Relaxed structures from a DFT study of these cases:
- (cyclopentadienyl)trimethoxohafnium adsorbed on Cu2O(100) with 5.6 bridging OH per nm² (a model of copper's native oxide)
- the reaction O-H* + HfCp(OMe)3 → O-Hf(C5H5)(OMe)2* + MeOH (HfCp(OMe)3 = (cyclopentadienyl)trimethoxohafnium) on Cu2O(100) with 5.6 bridging OH per nm² (a model of copper's native oxide)
- the reaction HfCp(OMe)3 → Hf(C5H5)(OMe)2* + OMe* (with one of the surface's OH pulled off it and onto the Hf, so that the unit has no bond to the surface; HfCp(OMe)3 = (cyclopentadienyl)trimethoxohafnium) on Cu2O(100) with 5.6 bridging OH per nm² (a model of copper's native oxide)
- the reaction O-H* + HfCp(OMe)3 → O-Hf(OMe)3* + CpH (HfCp(OMe)3 = (cyclopentadienyl)trimethoxohafnium) on Cu2O(100) with 5.6 bridging OH per nm² (a model of copper's native oxide)

They can include metastable forms and reference structures, such as a clean host or a free molecule. Learned potentials proposed many of the starting structures, and made any amorphous part.

A slab (C8Cu64H30HfO43), relaxed in r2SCAN+rVV10 with the first 56 atoms held:
146
Lattice="11.9648 0 0 0 11.9648 0 0 0 32.5" pbc="T T F"
H 2.984 0.804 6.008
H 8.967 0.816 6.012
H 5.975 3.802 6.002
H 11.955 3.81 6.005
H 2.991 6.791 6.003
H 8.97 6.787 6
H -0.001 9.783 6.015
H 5.982 9.79 6.003
O 5.976 2.989 6.521
O 11.957 2.994 6.521
O 2.989 5.976 6.522
O 8.971 5.975 6.521
O 5.98 8.975 6.521
O 11.962 8.967 6.53
O 2.984 11.954 6.526
O 8.966 11.963 6.525
Cu 1.565 0.014 7.71
Cu 4.402 0.014 7.711
Cu 7.549 0.019 7.712
Cu 10.384 0.017 7.71
Cu 1.411 3.013 7.706
Cu 4.558 3.011 7.706
Cu 7.394 3.013 7.707
Cu 10.54 3.014 7.707
Cu 1.57 6.001 7.706
Cu 4.406 5.999 7.708
Cu 7.552 5.999 7.706
Cu 10.388 6.001 7.708
Cu 1.416 8.988 7.714
Cu 4.563 8.997 7.706
Cu 7.397 8.995 7.708
Cu 10.542 8.988 7.713
O 5.975 0.001 8.656
O 2.984 2.988 8.651
O 8.967 2.99 8.653
O 5.98 5.982 8.652
O 11.962 5.983 8.652
O 2.992 8.972 8.655
O 8.968 8.971 8.656
O 11.957 11.963 8.655
Cu 2.983 1.487 9.714
Cu 5.978 1.505 9.71
Cu 8.969 1.488 9.714
Cu 11.958 1.503 9.708
Cu 2.985 4.491 9.708
Cu 5.98 4.481 9.716
Cu 8.97 4.493 9.71
Cu 11.96 4.482 9.714
Cu 2.989 7.469 9.715
Cu 5.978 7.486 9.708
Cu 8.969 7.469 9.718
Cu 11.961 7.485 9.71
Cu 2.986 10.476 9.71
Cu 5.977 10.464 9.718
Cu 8.969 10.476 9.71
Cu 11.958 10.46 9.715
O 0.01 2.985 10.794
O 5.987 2.99 10.797
O 3.017 5.979 10.786
O 8.915 5.978 10.79
O 5.959 8.971 10.788
O 11.937 8.971 10.792
O 3.014 11.963 10.783
O 8.961 11.962 10.79
Cu 10.431 5.938 11.824
Cu 1.491 5.951 11.808
Cu 10.425 8.946 11.846
Cu 1.514 11.959 11.833
Cu 4.495 0.011 11.866
Cu 7.472 0.002 11.865
Cu 1.516 3.013 11.863
Cu 4.511 3.048 11.894
Cu 7.474 3.004 11.884
Cu 10.477 2.979 11.869
Cu 4.474 5.98 11.904
Cu 7.449 5.979 11.899
Cu 1.458 8.944 11.88
Cu 4.47 8.946 11.864
Cu 7.438 8.947 11.874
Cu 10.459 11.944 11.854
O 5.982 0.017 12.938
O 8.981 3.003 12.945
O 11.947 5.895 12.853
O 2.974 8.942 12.925
O 8.935 8.93 12.933
O 0.017 11.916 12.886
O 3.009 3.1 12.952
O 5.962 5.976 12.98
Cu 11.858 7.512 13.739
Cu 0.012 1.508 13.846
Cu 2.986 1.5 13.847
Cu 11.949 4.321 13.821
Cu 0.018 10.322 13.797
Cu 8.862 10.527 13.841
Cu 2.958 10.557 13.805
Cu 8.968 1.423 13.879
Cu 5.995 1.586 13.889
Cu 6.014 4.41 13.925
Cu 2.726 4.626 13.946
Cu 9.123 4.553 13.928
Cu 9.035 7.348 13.876
Cu 2.756 7.386 13.882
Cu 5.916 7.551 13.911
Cu 5.924 10.406 13.876
O 2.88 0.035 14.965
O 11.944 2.911 15.039
O 11.638 8.907 14.989
O 8.838 11.948 15.027
O 5.981 2.986 15.093
O 2.516 6.037 15.121
O 9.203 5.974 15.102
O 5.799 8.991 15.053
H 10.671 9.069 15.112
H 0.81 2.921 15.531
H 1.606 6.125 15.462
H 10.078 6.054 15.525
H 3.625 0.005 15.577
H 6.787 2.974 15.624
H 9.599 11.862 15.615
H 6.549 8.995 15.662
H 2.448 9.087 15.916
O 11.832 6.501 16.468
H 11.395 4.498 16.745
O 9.902 9.29 16.69
H 0.978 11.17 16.733
H 8.024 10.109 16.829
C 2.004 9.205 16.897
H 8.101 8.323 16.982
C 11.938 5.307 17.239
C 8.605 9.268 17.23
H 1.025 5.008 17.334
Hf 11.601 8.348 17.262
C 1.222 10.302 17.33
H 2.613 7.329 17.919
C 2.097 8.277 17.958
H 11.525 5.449 18.241
H 8.621 9.353 18.322
C 0.82 10.046 18.664
O 10.652 7.644 18.788
C 1.364 8.794 19.049
H 0.204 10.687 19.278
H 1.222 8.31 20.004
C 10.349 7.468 20.133
H 9.287 7.666 20.316
H 10.557 6.437 20.446
H 10.936 8.143 20.769

A slab (C8Cu64H30HfO43), relaxed in r2SCAN+rVV10 with the first 56 atoms held:
146
Lattice="11.9648 0 0 0 11.9648 0 0 0 32.5" pbc="T T F"
H 2.984 0.804 6.008
H 8.967 0.816 6.012
H 5.975 3.802 6.002
H 11.955 3.81 6.005
H 2.991 6.791 6.003
H 8.97 6.787 6
H -0.001 9.783 6.015
H 5.982 9.79 6.003
O 5.976 2.989 6.521
O 11.957 2.994 6.521
O 2.989 5.976 6.522
O 8.971 5.975 6.521
O 5.98 8.975 6.521
O 11.962 8.967 6.53
O 2.984 11.954 6.526
O 8.966 11.963 6.525
Cu 1.565 0.014 7.71
Cu 4.402 0.014 7.711
Cu 7.549 0.019 7.712
Cu 10.384 0.017 7.71
Cu 1.411 3.013 7.706
Cu 4.558 3.011 7.706
Cu 7.394 3.013 7.707
Cu 10.54 3.014 7.707
Cu 1.57 6.001 7.706
Cu 4.406 5.999 7.708
Cu 7.552 5.999 7.706
Cu 10.388 6.001 7.708
Cu 1.416 8.988 7.714
Cu 4.563 8.997 7.706
Cu 7.397 8.995 7.708
Cu 10.542 8.988 7.713
O 5.975 0.001 8.656
O 2.984 2.988 8.651
O 8.967 2.99 8.653
O 5.98 5.982 8.652
O 11.962 5.983 8.652
O 2.992 8.972 8.655
O 8.968 8.971 8.656
O 11.957 11.963 8.655
Cu 2.983 1.487 9.714
Cu 5.978 1.505 9.71
Cu 8.969 1.488 9.714
Cu 11.958 1.503 9.708
Cu 2.985 4.491 9.708
Cu 5.98 4.481 9.716
Cu 8.97 4.493 9.71
Cu 11.96 4.482 9.714
Cu 2.989 7.469 9.715
Cu 5.978 7.486 9.708
Cu 8.969 7.469 9.718
Cu 11.961 7.485 9.71
Cu 2.986 10.476 9.71
Cu 5.977 10.464 9.718
Cu 8.969 10.476 9.71
Cu 11.958 10.46 9.715
O 8.964 0 10.791
O 0.012 2.99 10.789
O 5.949 2.99 10.784
O 2.963 5.976 10.791
O 8.953 5.978 10.793
O 0.03 8.969 10.792
O 5.992 8.969 10.789
O 3.018 11.962 10.793
Cu 10.471 0 11.849
Cu 7.449 2.982 11.838
Cu 10.475 2.991 11.846
Cu 7.499 8.988 11.844
Cu 1.502 2.976 11.867
Cu 4.477 2.986 11.877
Cu 1.47 5.983 11.867
Cu 4.454 5.989 11.867
Cu 7.475 5.999 11.892
Cu 10.442 5.999 11.868
Cu 1.525 8.974 11.864
Cu 4.517 8.956 11.881
Cu 10.504 8.998 11.862
Cu 4.499 11.912 11.887
Cu 7.483 11.925 11.883
Cu 1.526 11.958 11.866
O 8.957 3 12.881
O 5.952 5.999 12.926
O 11.936 5.997 12.941
O 3.02 8.966 12.94
O 8.999 9.04 12.906
O 0.013 11.958 12.908
O 2.99 2.97 12.95
O 5.992 11.854 12.962
Cu 6.04 4.409 13.842
Cu 8.955 4.58 13.815
Cu 9.024 7.45 13.837
Cu 3.026 1.393 13.888
Cu 6.06 1.476 13.873
Cu 9.024 1.454 13.859
Cu 0.023 1.564 13.857
Cu 0.036 4.401 13.852
Cu 2.906 4.554 13.874
Cu 2.919 7.394 13.878
Cu 6.129 7.536 13.911
Cu 0.055 7.583 13.872
Cu 0.057 10.398 13.877
Cu 3.025 10.533 13.893
Cu 9.046 10.61 13.862
Cu 6.179 10.319 13.955
O 6.007 2.944 14.972
O 11.948 2.984 15.041
O 9.24 5.986 15.031
O 9.073 0.061 15.061
O 2.782 5.974 15.051
O 6.281 8.907 15.13
O 0.084 8.989 15.077
O 3.017 11.946 15.083
H 10.203 5.963 15.157
H 9.914 0.064 15.535
H 7.167 8.802 15.542
H 0.931 8.991 15.542
H 0.776 2.985 15.592
H 6.761 3.03 15.569
H 3.55 5.966 15.637
H 3.841 11.948 15.586
O 8.745 8.271 16.342
H 5.022 4.663 16.424
O 6.914 5.47 16.38
H 10.22 3.763 16.714
H 11.699 6.004 16.701
H 5.118 6.428 16.745
H 10.174 9.682 16.804
H 8.5 10.281 16.773
C 5.607 5.455 16.909
C 9.136 9.435 17.053
Hf 8.464 6.447 17.163
C 10.956 5.732 17.443
C 10.183 4.546 17.459
H 6.145 8.795 17.753
H 5.602 5.27 17.988
H 9.054 9.29 18.136
O 7.331 7.271 18.513
C 9.362 4.581 18.61
C 10.614 6.498 18.583
C 6.346 8.248 18.684
H 11.022 7.463 18.844
H 8.651 3.824 18.907
H 5.408 7.789 19.016
C 9.637 5.782 19.307
H 6.654 8.968 19.45
H 9.142 6.119 20.204

A slab (C8Cu64H30HfO43), relaxed in r2SCAN+rVV10 with the first 56 atoms held:
146
Lattice="11.9648 0 0 0 11.9648 0 0 0 32.5" pbc="T T F"
H 2.984 0.804 6.008
H 8.967 0.816 6.012
H 5.975 3.802 6.002
H 11.955 3.81 6.005
H 2.991 6.791 6.003
H 8.97 6.787 6
H -0.001 9.783 6.015
H 5.982 9.79 6.003
O 5.976 2.989 6.521
O 11.957 2.994 6.521
O 2.989 5.976 6.522
O 8.971 5.975 6.521
O 5.98 8.975 6.521
O 11.962 8.967 6.53
O 2.984 11.954 6.526
O 8.966 11.963 6.525
Cu 1.565 0.014 7.71
Cu 4.402 0.014 7.711
Cu 7.549 0.019 7.712
Cu 10.384 0.017 7.71
Cu 1.411 3.013 7.706
Cu 4.558 3.011 7.706
Cu 7.394 3.013 7.707
Cu 10.54 3.014 7.707
Cu 1.57 6.001 7.706
Cu 4.406 5.999 7.708
Cu 7.552 5.999 7.706
Cu 10.388 6.001 7.708
Cu 1.416 8.988 7.714
Cu 4.563 8.997 7.706
Cu 7.397 8.995 7.708
Cu 10.542 8.988 7.713
O 5.975 0.001 8.656
O 2.984 2.988 8.651
O 8.967 2.99 8.653
O 5.98 5.982 8.652
O 11.962 5.983 8.652
O 2.992 8.972 8.655
O 8.968 8.971 8.656
O 11.957 11.963 8.655
Cu 2.983 1.487 9.714
Cu 5.978 1.505 9.71
Cu 8.969 1.488 9.714
Cu 11.958 1.503 9.708
Cu 2.985 4.491 9.708
Cu 5.98 4.481 9.716
Cu 8.97 4.493 9.71
Cu 11.96 4.482 9.714
Cu 2.989 7.469 9.715
Cu 5.978 7.486 9.708
Cu 8.969 7.469 9.718
Cu 11.961 7.485 9.71
Cu 2.986 10.476 9.71
Cu 5.977 10.464 9.718
Cu 8.969 10.476 9.71
Cu 11.958 10.46 9.715
O 5.944 2.989 10.787
O 11.941 2.99 10.786
O 2.951 5.977 10.784
O 9.036 5.979 10.789
O 5.987 8.971 10.786
O 11.94 8.969 10.796
O 3.089 11.961 10.798
O 8.928 11.962 10.791
Cu 1.473 2.967 11.849
Cu 10.439 2.989 11.848
Cu 4.475 5.955 11.806
Cu 1.483 8.979 11.848
Cu 4.487 8.972 11.846
Cu 10.466 11.949 11.81
Cu 1.566 11.95 11.831
Cu 4.556 0.004 11.932
Cu 7.49 0.013 11.947
Cu 4.449 2.971 11.855
Cu 7.43 2.993 11.86
Cu 1.484 5.985 11.887
Cu 7.557 5.957 11.869
Cu 10.499 6.01 11.905
Cu 7.468 8.953 11.872
Cu 10.451 8.954 11.881
O 6.001 5.917 12.828
O 0.03 11.942 12.843
O 2.957 2.956 12.929
O 8.93 3.009 12.904
O 8.95 8.937 12.946
O 2.987 8.976 12.907
O 0.02 5.996 13
O 6.027 0.03 13.065
Cu 9.177 1.4 13.771
Cu 0.06 1.541 13.818
Cu 5.738 4.408 13.831
Cu 9.213 4.587 13.806
Cu 5.825 7.475 13.771
Cu 0.068 10.395 13.842
Cu 9.146 10.539 13.821
Cu 2.982 1.381 13.879
Cu 0.107 4.37 13.868
Cu 2.937 4.547 13.858
Cu 2.965 7.4 13.856
Cu 0.095 7.6 13.905
Cu 5.947 10.36 13.915
Cu 3.002 10.539 13.874
Cu 5.827 1.618 13.982
Cu 9.17 7.41 13.971
O 9.295 0.007 14.985
O 0.105 2.935 15.046
O 2.859 5.977 15.033
O 5.812 8.86 14.981
O 5.536 3.072 15.085
O 9.55 5.902 15.114
O 0.112 9.023 15.094
O 2.935 11.937 15.082
H 10.51 5.95 15.245
H 10.171 11.961 15.394
H 0.953 2.902 15.508
H 6.631 8.659 15.475
H 0.969 9.051 15.54
H 3.641 5.965 15.6
H 3.738 11.946 15.617
H 8.081 2.395 15.661
H 6.228 3.292 15.735
O 8.32 7.986 16.082
H 8.077 10.044 16.09
H 9.577 3.188 16.175
C 8.513 3.061 16.423
O 7.811 4.28 16.467
C 8.414 9.232 16.747
Hf 8.355 6.139 17.035
H 4.736 7.083 17.011
H 9.452 9.453 17.025
H 11.338 4.867 17.207
H 4.958 5.308 17.165
H 8.445 2.531 17.382
H 11.206 7.555 17.352
C 5.195 6.285 17.613
O 6.571 6.468 17.687
H 7.79 9.253 17.65
C 10.697 5.443 17.861
C 10.633 6.853 17.944
H 4.743 6.315 18.611
C 9.741 4.907 18.755
H 9.537 3.859 18.912
C 9.642 7.188 18.898
H 9.349 8.185 19.187
C 9.089 5.984 19.399
H 8.296 5.905 20.126

A slab (C8Cu64H30HfO43), relaxed in r2SCAN+rVV10 with the first 56 atoms held:
146
Lattice="11.9648 0 0 0 11.9648 0 0 0 32.5" pbc="T T F"
H 2.984 0.804 6.008
H 8.967 0.816 6.012
H 5.975 3.802 6.002
H 11.955 3.81 6.005
H 2.991 6.791 6.003
H 8.97 6.787 6
H -0.001 9.783 6.015
H 5.982 9.79 6.003
O 5.976 2.989 6.521
O 11.957 2.994 6.521
O 2.989 5.976 6.522
O 8.971 5.975 6.521
O 5.98 8.975 6.521
O 11.962 8.967 6.53
O 2.984 11.954 6.526
O 8.966 11.963 6.525
Cu 1.565 0.014 7.71
Cu 4.402 0.014 7.711
Cu 7.549 0.019 7.712
Cu 10.384 0.017 7.71
Cu 1.411 3.013 7.706
Cu 4.558 3.011 7.706
Cu 7.394 3.013 7.707
Cu 10.54 3.014 7.707
Cu 1.57 6.001 7.706
Cu 4.406 5.999 7.708
Cu 7.552 5.999 7.706
Cu 10.388 6.001 7.708
Cu 1.416 8.988 7.714
Cu 4.563 8.997 7.706
Cu 7.397 8.995 7.708
Cu 10.542 8.988 7.713
O 5.975 0.001 8.656
O 2.984 2.988 8.651
O 8.967 2.99 8.653
O 5.98 5.982 8.652
O 11.962 5.983 8.652
O 2.992 8.972 8.655
O 8.968 8.971 8.656
O 11.957 11.963 8.655
Cu 2.983 1.487 9.714
Cu 5.978 1.505 9.71
Cu 8.969 1.488 9.714
Cu 11.958 1.503 9.708
Cu 2.985 4.491 9.708
Cu 5.98 4.481 9.716
Cu 8.97 4.493 9.71
Cu 11.96 4.482 9.714
Cu 2.989 7.469 9.715
Cu 5.978 7.486 9.708
Cu 8.969 7.469 9.718
Cu 11.961 7.485 9.71
Cu 2.986 10.476 9.71
Cu 5.977 10.464 9.718
Cu 8.969 10.476 9.71
Cu 11.958 10.46 9.715
O 0.049 2.987 10.784
O 5.996 2.99 10.79
O 2.981 5.979 10.786
O 8.975 5.98 10.8
O 6.016 8.972 10.788
O 11.909 8.969 10.78
O 3.004 11.962 10.795
O 8.911 11.961 10.8
Cu 4.505 0 11.844
Cu 10.431 0.01 11.842
Cu 7.514 3.018 11.826
Cu 10.519 2.995 11.843
Cu 1.453 8.964 11.82
Cu 4.511 8.961 11.836
Cu 1.482 11.959 11.817
Cu 7.425 0.031 11.897
Cu 1.507 2.973 11.907
Cu 4.52 3.041 11.878
Cu 1.495 5.948 11.87
Cu 10.475 5.939 11.871
Cu 4.468 5.993 11.868
Cu 7.481 6 11.879
Cu 7.489 8.968 11.885
Cu 10.446 8.98 11.887
O 2.976 8.931 12.838
O 11.956 0.033 12.873
O 9.016 3.044 12.888
O 3.024 3.123 12.926
O 0.008 5.869 12.947
O 5.966 6.009 12.935
O 5.931 0.07 12.997
O 8.969 8.97 12.976
Cu 8.984 1.452 13.813
Cu 0.041 7.467 13.845
Cu 0.049 10.407 13.803
Cu 3.06 10.466 13.821
Cu 11.869 1.561 13.889
Cu 6.198 1.663 13.893
Cu 6.241 4.469 13.892
Cu 9.076 4.605 13.862
Cu 2.919 4.743 13.851
Cu 2.962 7.436 13.892
Cu 9.055 7.394 13.912
Cu 6.023 7.577 13.887
Cu 6.05 10.409 13.867
Cu 8.918 10.571 13.871
Cu 0.002 4.332 13.963
Cu 3.557 2.452 14.537
H 4.252 0.143 14.921
O 0 8.938 14.944
O 8.826 0.053 15.016
O 3.321 11.846 15.015
O 11.773 2.921 15.132
O 6.514 3.071 15.069
O 9.091 5.982 15.104
O 2.905 6.086 15.146
O 6.057 8.996 15.075
H 7.442 3.062 15.343
H 0.788 9.009 15.498
H 6.905 8.986 15.538
H 9.6 0.054 15.594
H 9.94 5.98 15.566
H 3.742 6.056 15.627
H 0.485 2.792 15.822
O 0.87 11.553 16.089
O 3.87 2.018 16.313
H 10.95 10.765 16.305
H 11.133 0.527 16.799
H 5.013 3.667 16.773
C 11.611 11.5 16.781
Hf 2.481 0.507 16.869
C 4.132 3.145 17.148
H 4.482 10.05 17.096
H 3.27 3.82 17.164
O 1.33 2.007 17.432
C 3.936 10.655 17.808
H 11.734 11.186 17.827
H 1.996 9.576 17.996
H 5.34 0.37 18.212
H 4.331 2.807 18.17
H 11.726 3.097 18.185
C 2.625 10.407 18.279
C 4.389 11.858 18.402
C 0.739 2.707 18.489
H 1.363 3.556 18.794
C 3.357 0.393 19.227
C 2.263 11.46 19.151
H 0.59 2.061 19.363
H 1.32 11.567 19.666
H 3.384 1.304 19.806

A slab (C8Cu64H30HfO43), relaxed in r2SCAN+rVV10 with the first 56 atoms held:
146
Lattice="11.9648 0 0 0 11.9648 0 0 0 32.5" pbc="T T F"
H 2.984 0.804 6.008
H 8.967 0.816 6.012
H 5.975 3.802 6.002
H 11.955 3.81 6.005
H 2.991 6.791 6.003
H 8.97 6.787 6
H -0.001 9.783 6.015
H 5.982 9.79 6.003
O 5.976 2.989 6.521
O 11.957 2.994 6.521
O 2.989 5.976 6.522
O 8.971 5.975 6.521
O 5.98 8.975 6.521
O 11.962 8.967 6.53
O 2.984 11.954 6.526
O 8.966 11.963 6.525
Cu 1.565 0.014 7.71
Cu 4.402 0.014 7.711
Cu 7.549 0.019 7.712
Cu 10.384 0.017 7.71
Cu 1.411 3.013 7.706
Cu 4.558 3.011 7.706
Cu 7.394 3.013 7.707
Cu 10.54 3.014 7.707
Cu 1.57 6.001 7.706
Cu 4.406 5.999 7.708
Cu 7.552 5.999 7.706
Cu 10.388 6.001 7.708
Cu 1.416 8.988 7.714
Cu 4.563 8.997 7.706
Cu 7.397 8.995 7.708
Cu 10.542 8.988 7.713
O 5.975 0.001 8.656
O 2.984 2.988 8.651
O 8.967 2.99 8.653
O 5.98 5.982 8.652
O 11.962 5.983 8.652
O 2.992 8.972 8.655
O 8.968 8.971 8.656
O 11.957 11.963 8.655
Cu 2.983 1.487 9.714
Cu 5.978 1.505 9.71
Cu 8.969 1.488 9.714
Cu 11.958 1.503 9.708
Cu 2.985 4.491 9.708
Cu 5.98 4.481 9.716
Cu 8.97 4.493 9.71
Cu 11.96 4.482 9.714
Cu 2.989 7.469 9.715
Cu 5.978 7.486 9.708
Cu 8.969 7.469 9.718
Cu 11.961 7.485 9.71
Cu 2.986 10.476 9.71
Cu 5.977 10.464 9.718
Cu 8.969 10.476 9.71
Cu 11.958 10.46 9.715
O 5.972 2.991 10.789
O 11.944 2.988 10.792
O 2.977 5.977 10.79
O 8.962 5.977 10.789
O 0.041 8.971 10.793
O 5.959 8.971 10.787
O 3.016 11.961 10.791
O 8.97 11.963 10.793
Cu 1.473 5.971 11.845
Cu 10.475 5.97 11.829
Cu 7.472 8.99 11.826
Cu 10.502 8.986 11.848
Cu 1.478 2.981 11.863
Cu 4.483 2.997 11.862
Cu 7.458 2.97 11.869
Cu 10.454 2.964 11.877
Cu 4.458 5.996 11.875
Cu 7.468 5.98 11.86
Cu 1.523 8.965 11.888
Cu 4.501 8.953 11.904
Cu 1.528 11.955 11.867
Cu 4.5 11.954 11.877
Cu 7.49 11.959 11.885
Cu 10.476 11.958 11.852
O 8.947 2.93 12.94
O 2.987 2.986 12.923
O 5.966 6.018 12.922
O 11.949 5.969 12.918
O 8.978 9.016 12.878
O 0.019 11.948 12.912
O 3.014 8.947 12.978
O 5.992 11.947 12.955
Cu 5.958 4.42 13.826
Cu 9.092 4.519 13.846
Cu 9.117 7.433 13.797
Cu 6.17 7.597 13.841
Cu 3.016 1.413 13.87
Cu 9.031 1.357 13.886
Cu 0.017 1.55 13.871
Cu 6.006 1.556 13.899
Cu 11.937 4.38 13.859
Cu 2.812 4.546 13.878
Cu 2.791 7.378 13.904
Cu 11.937 7.554 13.862
Cu 0.012 10.383 13.874
Cu 6.108 10.38 13.902
Cu 3.028 10.533 13.898
Cu 9.055 10.554 13.874
O 9.4 5.99 14.896
O 5.889 3.009 15.009
O 2.524 5.95 15.043
O 3.037 0.001 15.068
O 11.935 2.96 15.063
O 6.252 8.967 15.093
O 11.91 8.974 15.067
O 9.106 11.928 15.113
H 7.151 8.99 15.449
H 3.881 0.014 15.536
H 9.982 11.931 15.523
H 0.795 2.984 15.564
H 0.759 8.952 15.586
H 6.613 3.132 15.658
H 8.917 6.058 15.738
H 3.151 5.948 15.777
H 5.258 6.427 15.843
H 9.61 3.343 16.287
H 9.464 8.2 16.479
H 8.62 1.951 16.777
H 4.668 3.966 16.757
C 5.119 6.144 16.881
C 8.871 2.988 17.015
O 7.694 3.786 16.957
C 4.804 4.848 17.37
O 8.342 6.73 17.386
C 8.881 8.027 17.391
H 8.084 8.779 17.454
H 5.526 8.06 17.934
H 9.32 3.026 18.014
Hf 7.163 5.338 18.042
C 5.277 7.011 17.993
H 9.547 8.159 18.249
C 4.788 4.915 18.782
C 5.075 6.251 19.165
H 4.599 4.09 19.455
O 7.849 4.923 19.781
H 5.152 6.614 20.18
C 7.79 4.693 21.155
H 8.146 3.684 21.385
H 6.762 4.788 21.527
H 8.419 5.41 21.69

A slab (C8Cu64H30HfO43), relaxed in r2SCAN+rVV10 with the first 56 atoms held:
146
Lattice="11.9648 0 0 0 11.9648 0 0 0 32.5" pbc="T T F"
H 2.984 0.804 6.008
H 8.967 0.816 6.012
H 5.975 3.802 6.002
H 11.955 3.81 6.005
H 2.991 6.791 6.003
H 8.97 6.787 6
H -0.001 9.783 6.015
H 5.982 9.79 6.003
O 5.976 2.989 6.521
O 11.957 2.994 6.521
O 2.989 5.976 6.522
O 8.971 5.975 6.521
O 5.98 8.975 6.521
O 11.962 8.967 6.53
O 2.984 11.954 6.526
O 8.966 11.963 6.525
Cu 1.565 0.014 7.71
Cu 4.402 0.014 7.711
Cu 7.549 0.019 7.712
Cu 10.384 0.017 7.71
Cu 1.411 3.013 7.706
Cu 4.558 3.011 7.706
Cu 7.394 3.013 7.707
Cu 10.54 3.014 7.707
Cu 1.57 6.001 7.706
Cu 4.406 5.999 7.708
Cu 7.552 5.999 7.706
Cu 10.388 6.001 7.708
Cu 1.416 8.988 7.714
Cu 4.563 8.997 7.706
Cu 7.397 8.995 7.708
Cu 10.542 8.988 7.713
O 5.975 0.001 8.656
O 2.984 2.988 8.651
O 8.967 2.99 8.653
O 5.98 5.982 8.652
O 11.962 5.983 8.652
O 2.992 8.972 8.655
O 8.968 8.971 8.656
O 11.957 11.963 8.655
Cu 2.983 1.487 9.714
Cu 5.978 1.505 9.71
Cu 8.969 1.488 9.714
Cu 11.958 1.503 9.708
Cu 2.985 4.491 9.708
Cu 5.98 4.481 9.716
Cu 8.97 4.493 9.71
Cu 11.96 4.482 9.714
Cu 2.989 7.469 9.715
Cu 5.978 7.486 9.708
Cu 8.969 7.469 9.718
Cu 11.961 7.485 9.71
Cu 2.986 10.476 9.71
Cu 5.977 10.464 9.718
Cu 8.969 10.476 9.71
Cu 11.958 10.46 9.715
O 0.028 2.99 10.791
O 5.984 2.989 10.79
O 2.978 5.978 10.788
O 9.016 5.978 10.796
O 6.012 8.972 10.783
O 11.935 8.968 10.793
O 2.965 11.962 10.791
O 8.888 11.962 10.787
Cu 1.441 0.002 11.823
Cu 10.389 0 11.839
Cu 4.485 5.964 11.843
Cu 1.475 8.962 11.849
Cu 4.511 8.971 11.832
Cu 4.416 0.021 11.92
Cu 7.406 0.011 11.881
Cu 1.523 3 11.871
Cu 4.508 2.986 11.883
Cu 7.479 2.992 11.861
Cu 10.495 2.99 11.857
Cu 1.508 5.963 11.894
Cu 7.516 5.962 11.857
Cu 10.497 5.956 11.895
Cu 7.483 8.96 11.88
Cu 10.441 8.953 11.867
O 8.988 2.995 12.911
O 5.997 5.947 12.892
O 3.005 8.981 12.873
O 11.897 11.959 12.882
O 5.922 0.038 12.971
O 3.019 2.997 12.951
O 0.026 5.939 12.98
O 8.964 8.95 12.964
Cu 11.868 1.575 13.836
Cu 3.034 7.432 13.848
Cu 5.987 7.515 13.843
Cu 5.957 10.385 13.843
Cu 11.769 10.37 13.805
Cu 2.868 10.557 13.798
Cu 2.738 1.424 13.862
Cu 8.947 1.43 13.872
Cu 6.029 1.624 13.894
Cu 0.053 4.37 13.938
Cu 6.021 4.406 13.889
Cu 3.035 4.588 13.869
Cu 8.996 4.552 13.883
Cu 8.978 7.369 13.899
Cu 11.935 7.52 13.907
Cu 8.929 10.54 13.888
O 3.035 6.028 15.038
O 5.892 8.945 15.004
O 11.726 8.971 15.017
H 1.428 11.754 15.026
O 2.395 11.923 14.997
O 8.85 0.012 15.051
O 11.95 2.933 15.081
O 6.035 3.019 15.115
O 8.957 5.952 15.089
H 3.86 6.029 15.54
H 9.621 0.01 15.633
H 0.821 2.79 15.577
H 6.881 3.025 15.581
H 9.773 5.952 15.605
H 6.651 8.968 15.599
H 0.474 9.128 15.651
H 5.14 11.947 15.842
O 2.373 2.283 16.418
H 2.165 4.316 16.725
H 3.893 9.729 16.672
H 3.826 3.696 16.815
H 10.786 10.543 16.848
O 0.72 11.324 16.759
C 4.747 11.775 16.836
C 2.78 3.477 17.064
Hf 2.329 0.464 17.276
C 4.077 10.608 17.274
C 11.452 11.193 17.429
H 10.974 0.206 17.575
C 4.789 0.728 17.909
H 5.213 1.721 17.871
H 2.683 3.395 18.154
H 11.578 10.739 18.419
C 3.695 10.81 18.622
O 1.388 1.122 18.825
C 4.139 0.134 19.012
H 3.156 10.109 19.243
H 3.984 0.59 19.978
C 1.049 1.304 20.158
H 0.072 0.855 20.374
H 0.989 2.371 20.401
H 1.787 0.842 20.828
